Relaxed structures from a DFT study of interstitial H in amorphous InGaZnO4

They can include metastable forms and reference structures, such as a clean host or a free molecule. Learned potentials proposed many of the starting structures, and made any amorphous part.

A periodic cell (24 Ga, 1 H, 24 In, 96 O and 24 Zn atoms, charge -1), relaxed in HSE06:
169
Lattice="12.9211 0 0 0 12.9211 0 0 0 12.9211" pbc="T T T"
Zn 12.021 5.296 0.043
O 8.45 3.827 0.233
Ga 8.901 6.866 0.155
O 8.917 11.55 0.175
In 3.705 4.673 0.449
O 2.872 6.765 0.487
Ga 9.855 0.129 0.626
O 5.955 7.872 0.65
H 4.654 0.357 0.808
Ga 4.138 8.131 0.894
O 11.348 9.65 0.965
O 6.598 1.651 1.127
O 5.822 4.881 1.084
O 0.953 11.253 1.079
O 3.397 2.572 1.217
In 7.408 9.811 1.257
O 9.655 1.757 1.452
O 0.54 2.549 1.485
Ga 8.013 2.653 1.601
O 12.861 5.952 1.602
In 11.917 7.804 1.666
Ga 12.219 11.02 1.714
O 11.262 12.591 1.717
O 8.173 6.497 1.842
O 3.515 9.588 1.784
In 11.503 2.746 2.018
Ga 6.269 6.453 2.011
In 2.808 11.497 2.023
Zn 4.865 1.423 2.213
Ga 2.011 3.205 2.3
Zn 1.641 6.574 2.277
O 2.823 4.901 2.396
O 4.557 7.252 2.646
O 0.768 8.483 2.627
O 6.048 10.093 2.781
O 10.833 4.43 2.949
O 8.736 9.974 2.943
O 3.534 0.112 3.112
Zn 9.401 5.676 3.13
O 8.151 3.173 3.329
O 10.656 7.357 3.281
O 12.307 10.903 3.55
O 4.901 2.695 3.677
In 4.114 9.158 3.715
Zn 12.293 5.367 3.761
O 11.577 1.83 3.947
O 6.287 5.833 3.899
Zn 3.847 5.913 3.912
In 11.203 12.696 3.912
Ga 9.704 8.748 3.95
Ga 0.725 9.704 4.008
O 2.381 10.588 4.028
O 9.128 0.359 4.077
O 1.856 2.782 4.077
O 1.072 6.103 4.189
Ga 7.142 9.793 4.213
Zn 9.61 2.325 4.34
In 6.486 3.806 4.298
O 8.019 8.207 4.617
Ga 3.513 2.94 4.865
O 8.8 5.42 5.026
In 2.853 12.658 5.017
O 3.305 7.649 5.101
O 0.849 0.243 5.156
Ga 7.436 6.621 5.179
Ga 7.845 12.799 5.227
O 5.454 9.482 5.252
O 6.09 0.205 5.407
In 0.23 2.412 5.368
O 3.903 4.666 5.397
O 10.479 9.486 5.435
O 12.104 4.325 5.525
Ga 1.527 7.258 5.482
O 0.452 8.755 5.618
O 7.739 10.936 5.585
O 11.202 12.4 5.953
O 3.573 1.551 6.072
O 9.656 2.765 6.208
O 6.423 3.403 6.284
In 10.178 4.771 6.508
Zn 4.727 8.011 6.539
In 9.727 11.096 6.519
In 5.587 11.206 6.581
O 3.551 11.608 6.622
Ga 12.85 12.657 6.691
O 6.534 6.83 6.761
In 11.696 8.576 6.931
In 5.678 1.586 6.968
O 1.682 3.526 7.003
O 8.621 12.896 6.985
Zn 0.17 4.853 7.119
O 10.558 6.864 7.082
O 1.325 6.441 7.168
O 0.074 1.474 7.31
In 3.093 5.075 7.251
Zn 6.749 4.932 7.408
Ga 9.168 1.673 7.536
O 0.457 11.244 7.671
Zn 2.469 1.859 7.803
O 3.975 6.828 7.905
O 5.59 9.515 7.869
O 8.643 5.122 8.109
O 10.683 10.162 8.079
Zn 2.346 11.146 8.065
O 5.895 12.631 8.109
O 11.574 4.34 8.222
Zn 6.78 8.072 8.325
O 7.635 2.054 8.508
O 4.432 2.005 8.58
Ga 9.446 6.746 8.578
Zn 1.718 7.803 8.65
Zn 12.081 2.401 8.695
O 2.815 9.356 8.666
O 10.397 1.417 8.857
O 12.737 8.435 8.911
O 8.512 8.287 8.983
Zn 7.511 0.134 9.122
O 2.315 0.264 9.068
O 5.997 4.86 9.141
O 3.172 4.401 9.273
Ga 4.482 9.494 9.367
In 12.383 10.516 9.406
Zn 8.02 3.737 9.606
Zn 9.414 9.885 9.561
In 4.517 0.153 9.7
In 4.517 6.244 9.844
Ga 11.321 4.714 10.049
O 10.479 6.43 10.014
O 8.972 11.834 9.975
In 4.89 3.346 10.12
O 5.55 8.084 10.125
O 12.063 12.564 10.089
Ga 10.335 0.225 10.231
O 4.432 11.087 10.226
O 12.824 3.252 10.29
O 2.365 6.727 10.296
Ga 0.992 12.903 10.37
O 9.792 3.755 10.541
In 1.499 4.671 10.455
O 1.17 11.055 10.519
O 10.911 9.625 10.841
O 6.562 0.144 10.861
In 11.847 7.708 10.904
O 12.656 5.718 11.094
O 6.785 3.219 11.198
O 4.367 1.63 11.277
O 4.802 5.033 11.585
Zn 7.62 11.691 11.62
Zn 6.715 8.122 11.749
O 1.257 0.993 11.853
O 9.953 1.05 11.866
O 7.641 6.261 11.855
Ga 2.166 7.536 11.898
O 0.583 8.429 12.089
O 3.392 8.975 12.091
Zn 4.661 10.756 12.123
Zn 6.259 1.525 12.165
Ga 9.798 2.963 12.173
O 1.966 4.035 12.309
In 1.663 10.302 12.319
O 6.469 10.292 12.334
Zn 0.429 2.704 12.354
Ga 6.769 4.709 12.358
Zn 10.027 9.93 12.56
In 3.102 1.005 12.776
O 8.536 8.682 12.764
O 3.18 11.756 12.81
O 11.451 3.434 12.883
O 10.745 6.885 12.909

A periodic cell (24 Ga, 1 H, 24 In, 96 O and 24 Zn atoms, charge -1), relaxed in r2SCAN:
169
Lattice="12.9211 0 0 0 12.9211 0 0 0 12.9211" pbc="T T T"
Zn 11.922 5.201 0.056
Ga 8.879 6.9 0.16
O 8.837 11.536 0.286
O 8.359 3.724 0.35
Ga 10.019 0.049 0.507
In 3.7 4.688 0.48
O 2.829 6.762 0.483
O 5.819 7.73 0.539
Ga 4.059 8.181 0.829
O 0.993 11.124 0.833
O 6.47 1.475 1.149
O 5.798 4.847 1.149
O 11.243 9.631 1.098
O 3.441 2.452 1.308
In 7.666 9.988 1.308
O 9.652 1.615 1.474
O 0.513 2.56 1.545
In 12.08 7.789 1.459
Ga 7.975 2.414 1.64
O 12.874 5.831 1.582
O 3.904 9.825 1.613
Ga 12.295 10.999 1.626
O 11.353 12.586 1.802
O 8.131 6.561 1.86
In 2.715 11.481 1.919
Ga 6.213 6.501 1.969
In 11.425 2.684 2.068
Zn 4.896 1.464 2.34
Zn 1.664 6.501 2.312
Ga 2.018 3.165 2.357
O 2.839 4.848 2.405
O 4.474 7.33 2.624
O 0.918 8.406 2.574
O 6.272 10.021 2.832
O 3.666 0.064 2.991
O 10.762 4.404 2.963
Zn 9.396 5.72 3.074
O 8.933 9.991 3.071
O 10.808 7.28 3.229
O 8.123 2.919 3.374
O 12.506 10.876 3.475
In 4.291 9.252 3.638
O 4.978 2.781 3.735
Zn 12.217 5.451 3.7
O 6.204 5.914 3.9
O 2.5 10.554 3.909
In 11.279 12.596 3.923
O 11.594 1.787 3.998
Zn 3.964 5.992 3.964
Ga 9.923 8.699 3.966
Ga 0.847 9.633 3.953
O 9.193 0.254 4.145
O 1.933 2.695 4.118
O 1.046 6.057 4.207
In 6.625 3.88 4.335
Ga 7.342 9.738 4.285
Zn 9.628 2.197 4.411
O 8.227 8.158 4.702
Ga 3.587 2.99 4.914
O 8.652 5.312 4.949
In 2.952 12.732 4.924
O 3.357 7.67 5.129
O 0.94 0.198 5.191
Ga 7.4 6.658 5.181
O 5.583 9.419 5.274
Ga 7.917 12.753 5.314
In 0.248 2.39 5.379
O 3.871 4.733 5.424
O 6.158 0.183 5.46
O 12.072 4.325 5.523
Ga 1.583 7.215 5.468
O 10.654 9.48 5.456
O 0.613 8.786 5.63
O 7.819 10.884 5.703
O 11.287 12.352 5.971
O 3.654 1.557 6.088
O 9.642 2.721 6.269
O 6.371 3.474 6.321
In 10.14 4.76 6.425
O 3.613 11.521 6.453
Zn 4.712 8.003 6.565
In 9.827 11.052 6.592
In 5.667 11.165 6.596
Ga 0.007 12.609 6.736
O 6.501 6.877 6.78
In 5.772 1.592 7.027
O 1.67 3.515 7.002
O 10.645 6.864 6.982
In 11.852 8.607 6.986
Zn 0.139 4.857 7.1
O 8.668 12.86 7.089
O 1.313 6.416 7.171
O 0.011 1.452 7.293
In 3.084 5.077 7.292
Zn 6.709 4.994 7.428
Zn 2.376 10.674 7.542
Ga 9.166 1.652 7.639
O 0.56 11.137 7.654
Zn 2.554 1.925 7.813
O 5.426 9.53 7.945
O 8.653 5.201 8.017
O 3.931 6.848 8
O 10.869 10.187 8.144
O 5.87 12.567 8.167
O 11.561 4.314 8.273
Ga 9.401 6.887 8.367
Zn 6.693 8.143 8.396
O 7.56 2.037 8.511
O 4.493 2.01 8.617
Zn 11.932 2.402 8.609
Zn 1.751 7.656 8.724
O 8.503 8.446 8.741
O 2.719 9.31 8.806
O 10.313 1.45 9.036
O 12.815 8.377 8.971
Zn 7.528 0.066 9.153
O 2.32 0.502 9.172
O 6.039 4.878 9.204
O 3.165 4.39 9.305
Ga 4.395 9.525 9.519
Zn 9.503 9.906 9.539
Zn 7.864 3.768 9.596
In 12.641 10.545 9.569
In 4.469 0.127 9.745
O 12.214 12.685 9.761
Ga 10.977 4.868 9.936
In 4.476 6.26 9.95
O 10.332 6.589 9.908
O 8.99 11.797 10.016
Ga 0.791 0.827 10.118
O 0.3 2.663 10.118
In 4.879 3.34 10.168
O 5.532 8.114 10.191
Ga 10.427 0.129 10.385
O 2.256 6.648 10.432
O 4.199 11.094 10.425
In 1.443 4.515 10.463
O 9.599 3.862 10.564
O 10.949 9.574 10.811
O 6.511 0.071 10.867
In 11.81 7.645 10.875
O 12.476 5.369 10.974
O 6.76 3.191 11.26
O 4.373 1.623 11.354
O 4.776 5.002 11.626
Zn 7.65 11.668 11.637
In 1.736 10.807 11.74
O 9.593 1.125 11.802
Zn 6.722 8.216 11.82
O 7.633 6.229 11.887
O 0.944 0.792 11.981
Ga 1.992 7.622 11.981
O 3.174 9.07 12.065
O 11.187 12.108 12.094
H 12.117 12.386 12.142
Zn 6.287 1.474 12.151
Ga 9.645 2.944 12.151
O 2.052 3.68 12.256
O 0.28 8.052 12.341
Ga 6.784 4.682 12.445
O 6.467 10.289 12.401
Zn 4.696 10.88 12.359
Zn 0.272 2.622 12.46
Zn 10.153 10.034 12.505
In 2.828 1.304 12.642
O 8.578 8.721 12.753
O 11.366 3.322 12.852
O 10.702 6.767 12.868
O 3.308 12.137 12.851

A periodic cell (24 Ga, 1 H, 24 In, 96 O and 24 Zn atoms, charge -1), relaxed in HSE06:
169
Lattice="12.9211 0 0 0 12.9211 0 0 0 12.9211" pbc="T T T"
Zn 11.919 5.222 0.044
Ga 8.875 6.914 0.169
O 8.357 3.707 0.339
O 8.816 11.548 0.289
Ga 10.009 0.05 0.507
In 3.689 4.7 0.465
O 2.83 6.773 0.486
O 5.806 7.713 0.544
Ga 4.061 8.163 0.863
O 0.992 11.146 0.867
O 5.782 4.846 1.126
O 11.263 9.634 1.085
O 6.473 1.477 1.155
O 3.425 2.422 1.3
In 7.657 10.012 1.309
O 9.659 1.621 1.475
In 12.066 7.794 1.466
Ga 7.98 2.412 1.64
O 0.504 2.57 1.568
O 12.858 5.851 1.58
Ga 12.291 11 1.645
O 3.869 9.782 1.665
O 11.334 12.574 1.799
O 8.126 6.535 1.854
In 2.728 11.458 1.934
Ga 6.215 6.481 1.969
In 11.422 2.696 2.067
Zn 4.891 1.459 2.347
Zn 1.646 6.499 2.306
Ga 2.026 3.157 2.354
O 2.836 4.841 2.383
O 4.498 7.313 2.645
O 0.885 8.412 2.584
O 6.267 10.035 2.819
O 3.662 0.043 3
O 10.771 4.403 2.959
Zn 9.401 5.718 3.083
O 8.924 9.997 3.068
O 10.791 7.294 3.219
O 8.114 2.936 3.369
O 12.489 10.885 3.487
O 4.954 2.779 3.74
Zn 12.221 5.457 3.703
In 4.277 9.237 3.66
O 6.222 5.874 3.9
O 2.485 10.545 3.92
In 11.249 12.609 3.903
O 11.591 1.786 3.987
Zn 3.96 5.975 3.971
Ga 9.897 8.698 3.961
Ga 0.829 9.639 3.957
O 9.184 0.271 4.146
O 1.925 2.713 4.121
O 1.055 6.067 4.208
In 6.603 3.852 4.337
Ga 7.327 9.747 4.271
Zn 9.624 2.213 4.415
O 8.192 8.154 4.66
Ga 3.57 2.99 4.928
In 2.959 12.734 4.929
O 8.686 5.33 4.967
O 3.355 7.672 5.132
O 0.966 0.216 5.2
Ga 7.408 6.644 5.17
O 5.576 9.442 5.262
Ga 7.924 12.749 5.319
In 0.238 2.39 5.363
O 3.865 4.726 5.44
O 6.173 0.19 5.477
O 12.069 4.323 5.524
Ga 1.581 7.223 5.471
O 10.622 9.447 5.467
O 0.592 8.779 5.63
O 7.823 10.886 5.691
O 11.3 12.312 5.929
O 3.664 1.557 6.092
O 9.642 2.728 6.277
O 6.381 3.465 6.318
In 10.147 4.758 6.439
O 3.623 11.526 6.444
Zn 4.722 7.997 6.561
In 9.834 11.045 6.57
In 5.667 11.175 6.591
Ga 0 12.622 6.711
O 6.514 6.871 6.766
In 5.78 1.594 7.033
O 1.68 3.511 7.004
O 10.661 6.858 7.003
In 11.838 8.602 6.984
Zn 0.146 4.846 7.094
O 8.698 12.851 7.073
O 12.874 1.463 7.25
O 1.321 6.416 7.169
In 3.074 5.079 7.298
Zn 6.719 4.992 7.43
Zn 2.372 10.704 7.546
Ga 9.183 1.64 7.634
O 0.564 11.183 7.669
Zn 2.579 1.935 7.822
O 5.456 9.526 7.918
O 8.664 5.203 8.025
O 3.952 6.824 7.994
O 10.87 10.196 8.126
O 5.876 12.571 8.161
O 11.567 4.317 8.279
Ga 9.416 6.88 8.38
Zn 6.712 8.136 8.383
O 7.579 2.027 8.503
O 4.517 2.01 8.626
Zn 11.94 2.402 8.617
Zn 1.744 7.667 8.729
O 8.517 8.433 8.751
O 2.747 9.301 8.758
O 10.32 1.437 9.035
O 12.813 8.401 8.963
Zn 7.527 0.072 9.161
O 2.332 0.515 9.181
O 6.033 4.867 9.2
O 3.153 4.385 9.305
Ga 4.413 9.522 9.473
Zn 9.513 9.912 9.527
Zn 7.871 3.754 9.604
In 12.635 10.559 9.556
In 4.483 0.133 9.742
O 12.225 12.691 9.801
Ga 10.991 4.871 9.939
In 4.482 6.257 9.938
O 10.358 6.592 9.913
O 8.985 11.8 10.02
Ga 0.807 0.836 10.133
O 0.324 2.666 10.105
In 4.87 3.349 10.171
O 5.524 8.112 10.176
Ga 10.425 0.129 10.39
O 2.272 6.663 10.43
O 4.239 11.091 10.371
In 1.451 4.519 10.475
O 9.615 3.864 10.569
O 10.952 9.577 10.803
O 6.508 0.083 10.871
In 11.819 7.663 10.868
O 12.491 5.371 10.967
O 4.363 1.624 11.349
O 6.743 3.205 11.259
O 4.753 5.008 11.611
Zn 7.629 11.664 11.638
O 9.616 1.134 11.809
Zn 6.707 8.217 11.832
In 1.679 10.788 11.786
O 7.633 6.235 11.899
O 0.975 0.816 11.99
Ga 2.007 7.631 11.978
O 3.163 9.098 12.094
O 11.161 12.091 12.095
H 12.091 12.345 12.13
Zn 6.281 1.489 12.153
Ga 9.666 2.949 12.157
O 2.039 3.73 12.276
O 0.29 8.05 12.321
Zn 4.658 10.813 12.297
Ga 6.791 4.684 12.446
O 6.454 10.28 12.401
Zn 0.305 2.634 12.492
Zn 10.152 10.034 12.509
In 2.858 1.245 12.655
O 8.571 8.733 12.78
O 11.379 3.334 12.859
O 10.696 6.785 12.869
O 3.304 12.096 12.859

A periodic cell (24 Ga, 24 In, 96 O and 24 Zn atoms), relaxed in r2SCAN:
168
Lattice="12.9211 0 0 0 12.9211 0 0 0 12.9211" pbc="T T T"
Ga 8.898 6.997 0.191
O 3.772 12.366 0.209
O 8.384 3.746 0.296
O 2.982 6.894 0.366
In 3.756 4.751 0.472
Ga 9.919 12.894 0.519
O 8.443 11.792 0.625
Zn 11.457 5.108 0.7
O 6.018 7.877 0.707
O 1.226 11.267 0.846
Ga 4.221 8.136 0.973
O 6.443 1.633 1.112
O 5.844 4.922 1.093
O 11.401 9.73 1.096
O 3.474 2.533 1.279
In 7.551 9.997 1.312
O 0.566 2.47 1.373
In 12.192 7.873 1.421
O 9.619 1.593 1.453
Ga 12.44 11.17 1.481
Ga 7.998 2.454 1.622
O 0.032 5.928 1.576
O 3.702 9.688 1.687
O 11.436 12.728 1.739
O 8.216 6.516 1.885
In 11.473 2.427 2.009
Ga 6.324 6.481 2.033
In 2.931 11.555 2.039
Zn 4.915 1.518 2.314
Ga 1.993 3.196 2.275
O 2.804 4.895 2.322
Zn 1.693 6.538 2.393
O 10.889 4.415 2.573
O 0.989 8.418 2.63
O 4.549 7.273 2.674
O 6.152 10.026 2.892
O 8.843 9.908 3.044
O 3.733 0.173 3.112
Zn 9.435 5.606 3.109
O 10.826 7.217 3.194
O 8.214 2.97 3.36
O 12.622 10.994 3.359
O 4.991 2.868 3.689
Zn 12.205 5.479 3.66
In 4.232 9.218 3.722
O 6.247 5.872 3.931
Ga 9.859 8.612 3.879
Ga 0.861 9.707 3.944
In 11.255 12.546 3.866
O 11.561 1.765 4.004
O 1.891 2.769 4.044
Zn 4.03 5.99 4.019
O 2.535 10.623 4.002
O 9.155 0.18 4.12
O 1.048 5.999 4.241
Ga 7.28 9.686 4.288
In 6.679 3.844 4.353
Zn 9.595 2.09 4.464
O 8.188 8.115 4.702
Ga 3.566 3.022 4.831
O 8.669 5.27 4.964
In 2.967 12.756 4.999
O 3.326 7.667 5.124
O 0.959 0.283 5.222
Ga 7.403 6.621 5.244
O 10.65 9.423 5.326
Ga 7.871 12.691 5.299
In 0.22 2.424 5.366
O 11.951 4.342 5.438
O 3.882 4.733 5.447
Ga 1.537 7.241 5.431
O 5.526 9.395 5.379
O 6.123 0.142 5.502
O 0.555 8.796 5.583
O 7.759 10.826 5.691
O 11.273 12.28 5.904
O 3.663 1.623 6.028
O 9.618 2.599 6.332
O 6.446 3.448 6.336
In 10.065 4.649 6.486
In 9.787 10.979 6.47
Zn 4.663 8.024 6.616
O 3.601 11.604 6.574
In 5.629 11.131 6.701
Ga 12.882 12.647 6.693
O 6.455 6.881 6.812
O 1.573 3.55 6.904
In 11.746 8.444 6.854
In 5.798 1.591 7.015
Zn 0.038 4.879 7.024
O 10.486 6.773 7.008
O 8.656 12.756 7.046
O 1.212 6.432 7.128
In 2.988 5.126 7.247
O 12.811 1.47 7.291
Zn 6.624 4.997 7.433
Zn 2.325 10.809 7.643
O 0.465 11.142 7.589
Ga 9.214 1.467 7.699
Zn 2.502 1.997 7.659
O 3.745 6.953 8
O 10.652 9.983 8.028
O 8.572 5.091 8.081
O 5.221 9.591 8.138
O 11.545 4.212 8.249
O 5.838 12.601 8.235
Ga 9.279 6.803 8.439
O 4.442 2.111 8.513
Zn 6.516 8.224 8.509
O 7.599 1.921 8.563
Zn 11.886 2.328 8.723
Zn 1.738 7.717 8.665
O 2.222 0.46 8.832
O 8.338 8.314 8.868
O 12.753 8.316 8.852
O 2.488 9.488 8.986
O 10.387 1.168 9.069
O 3.084 4.393 9.228
O 5.882 4.984 9.154
Zn 7.45 0.011 9.302
In 12.343 10.377 9.28
In 4.257 0.242 9.541
Zn 7.945 3.671 9.53
Zn 9.376 9.781 9.556
Ga 4.148 9.556 9.812
Ga 10.99 4.821 9.911
In 4.38 6.301 9.938
O 10.291 6.516 9.927
O 12.279 12.381 9.903
Ga 0.805 0.631 10.003
O 8.917 11.683 9.992
In 4.872 3.397 10.108
O 0.249 2.408 10.318
O 5.382 8.134 10.298
In 1.459 4.601 10.437
O 2.231 6.698 10.424
O 9.663 3.74 10.499
O 4.033 11.321 10.496
Ga 10.448 12.845 10.533
O 10.957 9.428 10.699
O 12.516 5.344 10.828
In 11.825 7.5 10.907
O 6.521 12.871 11.091
O 4.407 1.64 11.216
O 6.788 3.263 11.171
O 1.583 0.166 11.604
O 4.733 4.999 11.589
O 3.095 9.233 11.698
Zn 7.915 11.583 11.711
O 9.55 1.088 11.788
Zn 6.699 8.242 11.821
O 7.636 6.333 11.907
Ga 2.019 7.748 11.945
In 2.348 11.153 11.986
Zn 6.343 1.559 12.107
Ga 9.652 2.885 12.12
Zn 5.263 11.642 12.117
O 10.827 11.857 12.136
O 2.087 3.62 12.164
Zn 0.224 2.871 12.337
O 0.296 8.13 12.297
O 6.519 10.239 12.273
Ga 6.852 4.725 12.406
Zn 10.296 10 12.465
In 2.887 1.443 12.583
O 8.698 8.824 12.81
O 11.333 3.312 12.854
O 10.717 6.766 12.898
